Relaxed structures from a DFT study of a Si dangling bond (backed by two Ge and one O) near the interface of HfO2/SiO2 on Si0.75Ge0.25(001) strained to Si

They can include metastable forms and reference structures, such as a clean host or a free molecule. Learned potentials proposed many of the starting structures, and made any amorphous part.

A reaction's end (ClGe22H4Hf33O130Si100, net moment 1 μB), relaxed in HSE06:
290
Lattice="10.8885 0 0 0 10.8885 0 1.0626 -0.3853 38.1647" pbc="T T T"
O 2.836 2.721 0.153
Si 4.032 3.825 0.217
O 8.289 8.11 0.227
Si 9.46 9.233 0.226
Si 1.58 1.71 0.304
Si 1.918 6.96 0.307
Si 4.033 9.276 0.318
Si 7.197 6.936 0.404
Si 7.511 1.787 0.486
Si 9.145 3.544 0.511
Ge 2.814 0.012 1.543
Si 0.21 8.084 1.54
Si 5.668 2.738 1.612
Si 8.489 0.019 1.653
Si 3.035 5.443 1.661
Ge 5.569 8.101 1.681
Ge 0.054 2.696 1.79
Ge 8.29 5.345 1.772
Si 4.285 1.332 2.928
Ge 1.537 4.153 3.011
Si 9.783 6.749 2.987
Si 1.504 9.474 2.978
Ge 6.994 9.574 2.974
Si 4.297 6.738 3.138
Si 9.742 1.244 3.195
Si 6.891 4.044 3.151
Si 5.589 0.001 4.392
Ge 2.92 2.681 4.38
Si 8.327 2.672 4.446
Ge 8.376 8.121 4.379
Si 2.889 8.157 4.389
Si 5.627 5.418 4.54
Si 0.175 5.454 4.461
Si 0.244 10.795 4.484
Si 1.568 1.32 5.817
Si 6.956 1.324 5.762
Si 4.239 4.054 5.802
Si 9.709 4.05 5.799
Si 1.544 6.807 5.763
Si 7.014 6.787 5.839
Si 4.263 9.507 5.779
Si 9.726 9.478 5.787
Si 2.947 0.001 7.183
Ge 8.338 -0.037 7.155
Ge 5.595 2.671 7.169
Si 11.08 2.691 7.175
Ge 2.885 5.438 7.18
Si 8.387 5.433 7.189
Ge 11.049 8.103 7.191
Si 5.636 8.157 7.181
Si 9.718 1.333 8.536
Si 4.27 1.328 8.603
Si 1.521 4.064 8.563
Ge 6.979 4.082 8.554
Si 4.298 6.782 8.553
Si 9.7 6.758 8.614
Ge 1.55 9.527 8.553
Si 6.988 9.495 8.574
Si 5.673 -0.009 9.948
Si 11.016 -0.035 9.925
Si 2.929 2.757 9.916
Ge 8.341 2.662 9.969
Si 5.611 5.433 9.96
Si 11.076 5.409 9.964
Ge 2.945 8.139 9.972
Si 8.341 8.146 9.957
Si 1.532 1.359 11.138
Si 9.683 4.08 11.297
Si 1.542 6.77 11.336
Si 6.964 6.794 11.295
Si 4.358 9.525 11.298
Si 6.98 1.306 11.41
Si 4.289 4.079 11.368
Si 9.675 9.508 11.361
Ge 2.941 0.074 12.521
Ge 11.038 2.62 12.561
Ge 8.311 5.44 12.709
Si 2.963 5.507 12.712
Si 11.077 8.146 12.688
Si 8.319 -0.061 12.808
Si 5.641 2.7 12.773
Ge 5.668 8.157 12.764
Ge 1.546 4.046 13.884
Si 1.626 9.56 13.879
Si 4.268 1.301 14.085
Si 9.745 1.282 14.074
Si 9.723 6.819 14.08
Si 6.96 4.07 14.172
Si 4.219 6.884 14.196
Ge 7.019 9.489 14.358
Si 2.621 2.48 15.242
Si 10.896 5.181 15.234
Si 0.529 0.144 15.305
Si 8.685 2.93 15.333
Si 3.24 8.745 15.361
Si 5.039 10.388 15.402
Si 5.822 5.731 15.465
Si 8.244 7.802 15.642
O 1.547 1.349 15.711
O 9.791 4.069 15.763
O 7.054 6.719 15.867
H 0.773 5.787 16.339
O 3.034 3.285 16.577
O 8.159 2.164 16.666
O 11.184 10.219 16.703
H 5.285 -0.073 16.807
O 2.466 8.639 16.824
O 5.096 5.398 16.875
O 8.896 8.049 17.118
Si 1.271 9.35 17.695
O 6.47 3.547 18.008
Si 2.575 3.366 18.132
Si 7.846 2.707 18.168
O 1.058 3.974 18.23
O 10.032 5.897 18.151
Si 5.309 4.637 18.285
Si 9.783 7.481 18.374
O 11.216 8.229 18.364
O 9.218 3.464 18.619
O 2.656 1.884 18.731
O 3.821 4.196 18.779
Si 10.492 4.48 18.821
O 1.954 10.26 18.832
O 7.422 1.508 19.128
O 5.947 5.557 19.442
Si 2.051 0.749 19.698
O 9.007 7.744 19.785
O 11.436 1.257 20.044
O 6.649 10.076 20.135
Si 7.512 0.546 20.419
O 10.706 4.722 20.38
O 9.111 0.274 20.58
O 2.919 0.578 21.03
Si 6.384 5.199 20.971
Si 10.37 1.037 21.217
O 7.82 4.53 21.225
Si 9.191 7.998 21.387
Hf 5.981 8.811 21.486
O 5.267 4.182 21.59
O 6.389 6.677 21.647
O 10.364 8.954 21.739
O 7.062 1.206 21.806
O 3.23 5.77 21.818
O 4.13 8.231 21.948
O 10.021 2.425 22.047
Hf 9.7 4.47 22.01
O 9.307 6.583 22.219
O 7.857 8.579 22.204
O 2.857 3.153 22.324
O 1.545 7.717 22.299
Si 3.875 4.387 22.353
O 11.015 0.285 22.493
Si 3.01 7.211 22.507
O 5.382 10.281 22.75
Hf 3.142 1.047 22.954
O 11.273 4.816 23.303
Hf 0.69 9.246 23.284
O 2.586 9.964 23.436
Hf 7.579 6.667 23.495
Hf 6.573 0.859 23.708
O 4.891 1.959 23.739
O 1.578 1.829 23.87
O 3.83 4.629 24
O 6.467 5.039 23.963
Hf 10.43 1.558 24.123
O 8.851 4.882 24.095
O 8.399 2.003 24.154
O 3.356 7.25 24.177
O 5.872 7.646 24.17
Hf 1.838 3.843 24.339
Hf 4.426 9.228 24.314
O 11.457 7.841 24.811
Hf 10.421 6.045 24.9
O 8.732 7.458 24.944
O 10.633 10.621 24.88
Hf 5.038 5.943 25.134
O 6.213 10.171 25.067
O 3.706 0.343 25.212
Hf 7.482 3.627 25.166
O 11.006 3.087 25.412
O 1.381 5.503 25.605
O 6.571 1.697 25.687
Hf 4.535 2.206 25.877
O 2.713 3.023 26.046
O 5.573 4.028 26.062
Hf 2.151 7.335 26.169
O 3.705 8.794 26.195
O 6.698 6.281 26.464
O 3.757 6.055 26.649
O 8.602 9.781 26.676
O 9.797 6.015 26.769
Hf 6.813 -0.251 26.941
Hf 10.519 10.452 26.942
O 1.456 0.793 26.997
Hf 8.299 7.595 26.954
O 1.273 9.139 27.022
O 7.978 3.776 27.052
Hf 3.006 10.484 27.089
O 9.921 1.483 27.17
Hf 0.94 2.731 27.337
O 4.687 0.902 27.497
O 6.518 8.812 27.729
Hf 6.506 4.94 28.051
O 1.944 6.925 28.209
O 9.962 7.945 28.192
O 7.262 1.157 28.329
O 10.377 3.938 28.354
Hf 8.867 2.52 28.517
O 2.245 3.814 28.475
O 4.913 3.684 28.598
Hf 3.379 5.494 28.643
O 8.023 6.185 28.693
Hf 9.96 5.877 28.928
O 5.227 6.409 28.999
O 2.77 9.728 29.039
O 10.611 10.36 28.992
Hf 0.819 8.535 29.13
Hf 5.595 1.892 29.355
O 0.918 1.904 29.468
O 7.297 3.487 29.555
Hf 5.799 8.341 29.589
O 5.426 10.489 29.772
O 3.733 1.521 30.048
O 11.101 6.948 30.264
O 9.259 1.892 30.405
Hf 2.355 2.994 30.371
O 2.916 5.142 30.519
O 7.443 8.222 30.514
Hf 10.893 0.522 30.717
Hf 3.639 10.371 30.687
O 9.543 4.681 30.917
O 11.735 9.41 31.005
O 4.48 8.523 31.107
O 5.869 2.467 31.393
Hf 7.937 3.243 31.544
O 1.879 0.971 31.724
O 1.081 3.757 31.792
Si 10.605 4.549 32.122
Si 7.798 8.406 32.083
O 3.541 3.441 32.188
O 7.064 4.89 32.258
O 9.252 7.847 32.348
Hf 11.258 7.912 32.316
O 7.578 9.962 32.428
O 9.948 0.183 32.457
O 2.395 7.285 32.45
Si 4.81 2.582 32.634
Hf 2.57 5.303 32.596
O 2.993 9.844 32.717
O 7.843 1.727 32.804
O 11.249 5.856 32.788
O 6.614 7.564 32.882
O 4.187 1.11 32.961
Si 8.463 0.269 33.068
Si 2.669 0.482 33.086
O 4.762 6.013 33.146
O 9.811 3.614 33.232
Si 6.402 5.954 33.239
Hf 4.188 8.097 33.257
O 5.412 3.263 33.995
H 5.116 9.507 34.03
O 11.187 8.732 34.141
O 1.895 0.796 34.438
O 2.412 5.146 34.571
O 8.313 0.078 34.696
O 7.202 5.817 34.669
Si 10.012 3.45 34.873
O 3.384 7.555 35.034
O 11.521 2.893 35.272
O 8.828 2.522 35.425
O 3.501 2.483 35.53
Si 5.119 2.76 35.515
O 9.656 4.91 35.458
O 9.249 7.46 35.459
Si 10.756 8.107 35.536
Si 1.956 1.945 35.569
Si 8.493 6.042 35.614
Si 2.409 6.394 35.583
Si 7.851 1.252 35.687
O 6.249 1.594 35.694
O 11.798 6.936 35.92
O 5.41 3.753 36.8
O 10.808 9.161 36.824
Cl 5.99 9.462 36.766
O 1.848 1.238 37.042
O 2.786 5.792 37.08
O 7.876 5.938 37.13
O 8.194 0.792 37.2
H 10.718 3.619 37.376
O 3.939 7.835 38.107
